Relaxed crystal structures

GaHfN2 (P3m1), relaxed in r2SCAN+rVV10:
{"group": "P3m1", "cell": {"a": 3.22, "c": 5.316}, "sites": [["Hf", "1a", 0, 0, 0], ["N", "1b", "1/3", "2/3", 0.2871], ["Ga", "1c", "2/3", "1/3", 0.4468], ["N", "1c", "2/3", "1/3", 0.7964]]}

ScGaN2 (P3m1), relaxed in r2SCAN+rVV10:
{"group": "P3m1", "cell": {"a": 3.197, "c": 5.253}, "sites": [["Sc", "1a", 0, 0, 0], ["N", "1b", "1/3", "2/3", 0.3065], ["Ga", "1c", "2/3", "1/3", 0.4678], ["N", "1c", "2/3", "1/3", 0.8213]]}

GaHfNBr (Pmmn), relaxed in r2SCAN+rVV10:
{"group": "Pmmn", "origin": 2, "cell": {"a": 4.064, "b": 3.508, "c": 13.265}, "sites": [["Hf", "2b", 0.25, 0.75, 0.0664], ["N", "2a", 0.25, 0.25, 0.9765], ["Br", "2a", 0.25, 0.25, 0.2235], ["Ga", "2b", 0.25, 0.75, 0.5008]]}

GaHfNI (Cmcm), relaxed in r2SCAN+rVV10:
{"group": "Cmcm", "cell": {"a": 3.677, "b": 51.096, "c": 4.046}, "sites": [["I", "4c", 0, 0.2188, 0.25], ["Hf", "4c", 0, 0.674, 0.25], ["N", "4c", 0, 0.3378, 0.25], ["N", "4c", 0, 0.1525, 0.25], ["Hf", "4c", 0, 0.8593, 0.25], ["I", "4c", 0, 0.4041, 0.25], ["Ga", "4c", 0, 0.5233, 0.25], ["Ga", "4c", 0, 0.9765, 0.25]]}

Ga7Hf8N8S2Cl4 (P-3), relaxed in r2SCAN+rVV10:
{"group": "P-3", "cell": {"a": 7.149, "c": 22.275}, "sites": [["S", "1a", 0, 0, 0], ["S", "3e", 0.5, 0, 0], ["Hf", "2d", "2/3", "1/3", 0.085], ["Hf", "6g", 0.1666, 0.3333, 0.085], ["N", "2d", "1/3", "2/3", 0.1049], ["N", "6g", 0.3333, 0.1667, 0.105], ["N", "2d", "2/3", "1/3", 0.1821], ["N", "6g", 0.1667, 0.3334, 0.1821], ["Hf", "2d", "1/3", "2/3", 0.2014], ["Hf", "6g", 0.3333, 0.1667, 0.2015], ["Cl", "2c", 0, 0, 0.283], ["Cl", "6g", 0.5003, 0.0005, 0.283], ["Ga", "2d", "1/3", "2/3", 0.4202], ["Ga", "6g", 0.7609, 0.8084, 0.441], ["Ga", "6g", 0.9059, 0.5244, 0.4475]]}

Ga4Hf4N4S3 (P-3m1), relaxed in r2SCAN+rVV10:
{"group": "P-3m1", "cell": {"a": 3.58, "c": 21.953}, "sites": [["S", "1a", 0, 0, 0], ["Hf", "2d", "1/3", "2/3", 0.0862], ["N", "2d", "2/3", "1/3", 0.1064], ["N", "2d", "1/3", "2/3", 0.1847], ["Hf", "2d", "2/3", "1/3", 0.2054], ["S", "2c", 0, 0, 0.2873], ["Ga", "2c", 0, 0, 0.3866], ["Ga", "2d", "1/3", "2/3", 0.4604]]}

Zn3Ga4Hf8N8S2Cl4 (P-3), relaxed in r2SCAN+rVV10:
{"group": "P-3", "cell": {"a": 7.103, "c": 22.249}, "sites": [["S", "1a", 0, 0, 0], ["S", "3e", 0.5, 0, 0], ["Hf", "2d", "2/3", "1/3", 0.0853], ["Hf", "6g", 0.1666, 0.3333, 0.0853], ["N", "2d", "1/3", "2/3", 0.1057], ["N", "6g", 0.3333, 0.1667, 0.1057], ["N", "2d", "2/3", "1/3", 0.183], ["N", "6g", 0.1667, 0.3334, 0.183], ["Hf", "2d", "1/3", "2/3", 0.2029], ["Hf", "6g", 0.3333, 0.1667, 0.2029], ["Cl", "2c", 0, 0, 0.2846], ["Cl", "6g", 0.5004, 0.0004, 0.2847], ["Ga", "2d", "1/3", "2/3", 0.4315], ["Ga", "6g", 0.7589, 0.8074, 0.4424], ["Zn", "6g", 0.8977, 0.5188, 0.4485]]}

Ga3Hf4N4Cl4 (P-1), relaxed in r2SCAN+rVV10:
{"group": "P-1", "cell": {"a": 6.192, "b": 7.048, "c": 25.149, "alpha": 83.09, "beta": 87.7, "gamma": 90}, "sites": [["Cl", "2i", 0.3246, -0.0258, 0.0605], ["Cl", "2i", 0.3246, 0.4742, 0.0605], ["Cl", "2i", 0.8246, 0.2242, 0.0605], ["Cl", "2i", 0.8246, 0.7242, 0.0605], ["Hf", "2i", -0.0222, -0.0569, 0.133], ["Hf", "2i", -0.0222, 0.4431, 0.133], ["Hf", "2i", 0.4778, 0.1931, 0.133], ["Hf", "2i", 0.4778, 0.6931, 0.133], ["N", "2i", 0.643, -0.0647, 0.1511], ["N", "2i", 0.643, 0.4353, 0.1511], ["N", "2i", 0.143, 0.1853, 0.1511], ["N", "2i", 0.143, 0.6853, 0.1511], ["N", "2i", -0.038, -0.0941, 0.2198], ["N", "2i", -0.038, 0.4058, 0.2198], ["N", "2i", 0.4618, 0.1559, 0.2198], ["N", "2i", 0.462, 0.6558, 0.2198], ["Hf", "2i", 0.6272, -0.1018, 0.2378], ["Hf", "2i", 0.6272, 0.3981, 0.2378], ["Hf", "2i", 0.1271, 0.1481, 0.2378], ["Hf", "2i", 0.1271, 0.6481, 0.2379], ["Cl", "2i", 0.2803, -0.1331, 0.3106], ["Cl", "2i", 0.2803, 0.3668, 0.3106], ["Cl", "2i", 0.7794, 0.1171, 0.3105], ["Cl", "2i", 0.7812, 0.617, 0.3105], ["Ga", "2i", 0.9687, 0.919, 0.4503], ["Ga", "2i", 0.3502, 1.0891, 0.4562], ["Ga", "2i", -0.0638, 0.288, 0.4456], ["Ga", "2i", 0.5475, 0.419, 0.4503], ["Ga", "2i", 0.1641, 0.5892, 0.4563], ["Ga", "2i", 0.5818, 0.7879, 0.4457]]}

InGaHf2N2Cl2 (P-3), relaxed in r2SCAN+rVV10:
{"group": "P-3", "cell": {"a": 6.167, "c": 27.473}, "sites": [["Cl", "6g", 0.3333, 0, 0.0549], ["Hf", "2c", 0, 0, 0.1206], ["Hf", "2d", "1/3", "2/3", 0.1206], ["Hf", "2d", "2/3", "1/3", 0.1206], ["N", "6g", 0.6667, 0, 0.1369], ["N", "2c", 0, 0, 0.1993], ["N", "2d", "1/3", "2/3", 0.1993], ["N", "2d", "2/3", "1/3", 0.1993], ["Hf", "6g", 0.6667, 0, 0.2153], ["Cl", "6g", 0.3334, -0.0004, 0.2815], ["In", "6g", 0.3329, 0.187, 0.4081], ["Ga", "2d", "1/3", "2/3", 0.4188], ["Ga", "1b", 0, 0, 0.5], ["Ga", "3f", 0.5, 0, 0.5]]}

InGaHf2N2Cl2 (P-3), relaxed in r2SCAN:
{"group": "P-3", "cell": {"a": 6.191, "c": 28.406}, "sites": [["Cl", "6g", 0.3333, 0, 0.0589], ["Hf", "2c", 0, 0, 0.1225], ["Hf", "2d", "1/3", "2/3", 0.1225], ["Hf", "2d", "2/3", "1/3", 0.1225], ["N", "6g", 0.6667, 0, 0.1382], ["N", "2c", 0, 0, 0.1985], ["N", "2d", "1/3", "2/3", 0.1985], ["N", "2d", "2/3", "1/3", 0.1985], ["Hf", "6g", 0.6667, 0, 0.214], ["Cl", "6g", 0.3334, -0.0001, 0.278], ["In", "6g", 0.3329, 0.184, 0.4108], ["Ga", "2d", "1/3", "2/3", 0.4218], ["Ga", "1b", 0, 0, 0.5], ["Ga", "3f", 0.5, 0, 0.5]]}

InGa3Hf6N6Cl6 (P-3), relaxed in r2SCAN+rVV10:
{"group": "P-3", "cell": {"a": 6.124, "c": 25.243}, "sites": [["Cl", "6g", 0.3333, 0, 0.0599], ["Hf", "2c", 0, 0, 0.1317], ["Hf", "2d", "1/3", "2/3", 0.1317], ["Hf", "2d", "2/3", "1/3", 0.1317], ["N", "6g", 0.6667, 0, 0.1498], ["N", "2c", 0, 0, 0.2178], ["N", "2d", "1/3", "2/3", 0.2178], ["N", "2d", "2/3", "1/3", 0.2178], ["Hf", "6g", 0.6667, 0, 0.2357], ["Cl", "6g", 0.3334, 0, 0.3079], ["In", "2d", "1/3", "2/3", 0.4429], ["Ga", "6g", 0.3209, 0.1687, 0.4507]]}

Ga7Hf16N16Cl16 (P-3), relaxed in r2SCAN+rVV10:
{"group": "P-3", "cell": {"a": 7.108, "c": 23.072}, "sites": [["Cl", "2d", "2/3", "1/3", 0.0654], ["Cl", "6g", 0.1667, 0.3334, 0.0654], ["Hf", "2c", 0, 0, 0.1437], ["Hf", "6g", 0.4999, -0.0001, 0.1437], ["N", "2d", "1/3", "2/3", 0.1633], ["N", "6g", 0.3333, 0.1667, 0.1632], ["N", "2c", 0, 0, 0.2375], ["N", "6g", 0.4999, 0, 0.2375], ["Hf", "2d", "1/3", "2/3", 0.257], ["Hf", "6g", 0.3332, 0.1666, 0.2568], ["Cl", "2d", "2/3", "1/3", 0.3352], ["Cl", "6g", 0.1671, 0.3333, 0.3356], ["Ga", "1b", 0, 0, 0.5], ["Ga", "6g", 0.4239, 0.1329, 0.4805]]}

ZnGa6Hf8N8S2Br4 (P-3), relaxed in r2SCAN+rVV10:
{"group": "P-3", "cell": {"a": 7.175, "c": 22.68}, "sites": [["S", "1a", 0, 0, 0], ["S", "3e", 0.5, 0, 0], ["Hf", "2d", "2/3", "1/3", 0.0834], ["Hf", "6g", 0.1666, 0.3333, 0.0834], ["N", "2d", "1/3", "2/3", 0.1027], ["N", "6g", 0.3333, 0.1667, 0.1027], ["N", "2d", "2/3", "1/3", 0.1787], ["N", "6g", 0.1666, 0.3333, 0.1787], ["Hf", "2d", "1/3", "2/3", 0.1975], ["Hf", "6g", 0.3333, 0.1667, 0.1975], ["Br", "2c", 0, 0, 0.2854], ["Br", "6g", 0.5, 0, 0.2853], ["Zn", "2d", "1/3", "2/3", 0.4482], ["Ga", "6g", 0.7573, 0.808, 0.443], ["Ga", "6g", 0.9078, 0.5266, 0.4414]]}

InGaHf3N3SeCl (P-3), relaxed in r2SCAN+rVV10:
{"group": "P-3", "cell": {"a": 6.213, "c": 31.323}, "sites": [["N", "6g", 0.6667, 0, 0.0278], ["Hf", "6g", 0.3333, 0, 0.0414], ["Se", "2c", 0, 0, 0.1054], ["Se", "2d", "1/3", "2/3", 0.1054], ["Se", "2d", "2/3", "1/3", 0.1054], ["Hf", "6g", 0.3333, 0, 0.1689], ["N", "6g", 0.6666, -0.0001, 0.183], ["N", "6g", 0.3334, 0.0001, 0.2381], ["Hf", "6g", 0.6665, -0.0002, 0.2516], ["Cl", "2c", 0, 0, 0.3095], ["Cl", "2d", "1/3", "2/3", 0.3098], ["Cl", "2d", "2/3", "1/3", 0.3095], ["In", "6g", 0.3324, 0.1649, 0.4202], ["Ga", "2d", "1/3", "2/3", 0.43], ["Ga", "1b", 0, 0, 0.5], ["Ga", "3f", 0.5, 0, 0.5]]}

InGa5Hf9N9S3Cl3 (P-3), relaxed in r2SCAN+rVV10:
{"group": "P-3", "cell": {"a": 6.149, "c": 30.791}, "sites": [["N", "6g", 0.6666, -0.0001, 0.0282], ["Hf", "6g", 0.3333, 0.0001, 0.0426], ["S", "2c", 0, 0, 0.1041], ["S", "2d", "1/3", "2/3", 0.1041], ["S", "2d", "2/3", "1/3", 0.1041], ["Hf", "6g", 0.3333, -0.0001, 0.1652], ["N", "6g", 0.6669, 0.0003, 0.18], ["N", "6g", 0.3333, -0.0004, 0.236], ["Hf", "6g", 0.6672, 0.0005, 0.2503], ["Cl", "2c", 0, 0, 0.3096], ["Cl", "2d", "1/3", "2/3", 0.3093], ["Cl", "2d", "2/3", "1/3", 0.3096], ["Ga", "6g", 0.3372, 0.1686, 0.427], ["In", "2d", "1/3", "2/3", 0.4179], ["Ga", "1b", 0, 0, 0.5], ["Ga", "3f", 0.5, 0, 0.5]]}

InGaHf3N3SeBr (P-3), relaxed in r2SCAN+rVV10:
{"group": "P-3", "cell": {"a": 6.233, "c": 31.806}, "sites": [["N", "6g", 0.6667, 0, 0.0274], ["Hf", "6g", 0.3333, 0, 0.0406], ["Se", "2c", 0, 0, 0.1036], ["Se", "2d", "1/3", "2/3", 0.1036], ["Se", "2d", "2/3", "1/3", 0.1036], ["Hf", "6g", 0.3333, 0, 0.1661], ["N", "6g", 0.6666, -0.0001, 0.1797], ["N", "6g", 0.3334, 0.0001, 0.2342], ["Hf", "6g", 0.6665, -0.0002, 0.2474], ["Br", "2c", 0, 0, 0.3099], ["Br", "2d", "1/3", "2/3", 0.3102], ["Br", "2d", "2/3", "1/3", 0.3099], ["In", "6g", 0.3324, 0.1656, 0.4215], ["Ga", "2d", "1/3", "2/3", 0.4312], ["Ga", "1b", 0, 0, 0.5], ["Ga", "3f", 0.5, 0, 0.5]]}
